Relaxed structures: I4/mmm In(101) on P63/mmc Lu(10-10)

10 cells of In(101) on 5 of Lu(10-10), with [3-1-3] along [2-423]; the film is strained by +1.1% and −0.8% in the plane and +0.0% along its normal. The learned potential PET-MAD placed the film on the substrate, for up to three pairs of terminations. DFT then relaxed up to 6 Å on each side of the interface, with the rest of the substrate held and the rest of the film rigid, and the same atoms of each slab alone.

The interface (In50Lu40), relaxed in r2SCAN+rVV10:
90
Lattice="-6.9997 5.4603 0 -3.4998 -10.9207 0 0 0 35.84" pbc="T T F"
Lu -5.254 -6.828 6.591
Lu -8.754 -1.368 6.591
Lu -5.254 -1.368 6.591
Lu -1.754 -1.368 6.591
Lu -5.254 4.093 6.591
Lu -3.5 -9.558 7.591
Lu -7 -4.098 7.591
Lu -3.5 -4.098 7.591
Lu -7 1.362 7.591
Lu -3.5 1.362 7.591
Lu -7 -6.828 9.457
Lu -3.5 -6.828 9.457
Lu -7 -1.368 9.457
Lu -3.501 -1.368 9.457
Lu -7 4.092 9.457
Lu -8.752 -4.1 10.465
Lu -5.252 -4.1 10.465
Lu -1.753 -4.099 10.465
Lu -5.252 1.361 10.465
Lu -1.753 1.361 10.465
Lu -5.261 -6.829 12.501
Lu -8.768 -1.362 12.492
Lu -5.262 -1.363 12.504
Lu -1.76 -1.365 12.502
Lu -5.258 4.085 12.498
Lu -3.504 -9.553 13.487
Lu -7.015 -4.104 13.489
Lu -3.522 -4.083 13.487
Lu -7.014 1.359 13.466
Lu -3.501 1.359 13.485
Lu -7.011 -6.83 15.441
Lu -3.521 -6.822 15.431
Lu -7.039 -1.37 15.415
Lu -7.011 4.091 15.417
Lu -3.519 -1.357 15.463
Lu -8.764 -4.12 16.419
Lu -5.277 -4.078 16.409
Lu -1.772 -4.08 16.374
Lu -5.276 1.347 16.364
Lu -1.76 1.37 16.403
In -1.705 -1.36 18.208
In -8.798 -1.321 18.202
In -5.264 4.05 18.237
In -5.267 -6.819 18.258
In -5.372 -1.362 18.262
In -3.519 -9.512 19.006
In -7.05 -4.113 19.035
In -3.472 -4.08 18.988
In -3.547 1.303 18.971
In -7.008 1.4 18.951
In -2.617 -6.552 21.143
In -6.585 -1.835 21.165
In -1.125 -1.015 21.162
In -5.655 -5.634 21.258
In -4.924 3.531 21.268
In -5.236 -8.645 21.459
In -8.946 -4.242 21.572
In -4.274 0.204 21.615
In -3.644 -2.968 21.684
In -7.463 1.344 21.776
In -4.091 -9.705 24.199
In -4.79 -6.429 24.199
In -7.94 -5.337 24.199
In -2.341 -4.245 24.199
In -5.49 -3.152 24.199
In -8.64 -2.06 24.199
In -3.041 -0.968 24.199
In -6.191 0.124 24.199
In -3.741 2.308 24.199
In -6.89 3.4 24.199
In -3.524 -7.872 26.826
In -6.674 -6.78 26.826
In -9.824 -5.688 26.826
In -4.224 -4.595 26.826
In -7.374 -3.503 26.826
In -1.774 -2.411 26.826
In -4.924 -1.319 26.826
In -8.074 -0.227 26.826
In -2.474 0.865 26.826
In -5.624 1.957 26.826
In -5.407 -8.212 29.529
In -2.958 -6.028 29.529
In -6.107 -4.936 29.529
In -9.257 -3.844 29.529
In -3.658 -2.752 29.529
In -6.808 -1.66 29.529
In -1.208 -0.568 29.529
In -4.358 0.524 29.529
In -7.507 1.616 29.529
In -5.058 3.8 29.529

The strained slab of I4/mmm In(101) alone (In50), relaxed in r2SCAN+rVV10:
50
Lattice="-6.9997 5.4603 0 -3.4998 -10.9207 0 0 0 24" pbc="T T F"
In -3.457 -8.24 6.555
In -6.607 -7.147 6.556
In -4.161 -4.961 6.556
In -7.309 -3.87 6.557
In -1.712 -2.776 6.558
In -4.863 -1.686 6.555
In -8.012 -0.592 6.556
In -2.409 0.496 6.554
In -5.561 1.59 6.556
In -6.256 4.865 6.558
In -5.333 -8.458 9.268
In -2.887 -6.272 9.269
In -6.034 -5.178 9.27
In -9.182 -4.088 9.269
In -3.584 -2.995 9.269
In -6.736 -1.901 9.269
In -1.132 -0.811 9.269
In -4.283 0.278 9.267
In -7.434 1.374 9.27
In -4.98 3.554 9.269
In -4.09 -9.912 11.99
In -4.79 -6.636 11.99
In -7.94 -5.544 11.99
In -2.34 -4.452 11.99
In -5.49 -3.36 11.99
In -8.64 -2.268 11.99
In -3.04 -1.176 11.99
In -6.19 -0.084 11.99
In -3.74 2.1 11.99
In -6.89 3.193 11.99
In -3.524 -8.079 14.617
In -6.674 -6.987 14.617
In -9.823 -5.895 14.617
In -4.224 -4.803 14.617
In -7.374 -3.711 14.617
In -1.774 -2.619 14.617
In -4.924 -1.527 14.617
In -8.074 -0.435 14.617
In -2.474 0.658 14.617
In -5.624 1.749 14.617
In -5.407 -8.42 17.32
In -2.957 -6.236 17.32
In -6.107 -5.143 17.32
In -9.257 -4.051 17.32
In -3.657 -2.959 17.32
In -6.807 -1.867 17.32
In -1.207 -0.775 17.32
In -4.357 0.317 17.32
In -7.507 1.409 17.32
In -5.057 3.593 17.32
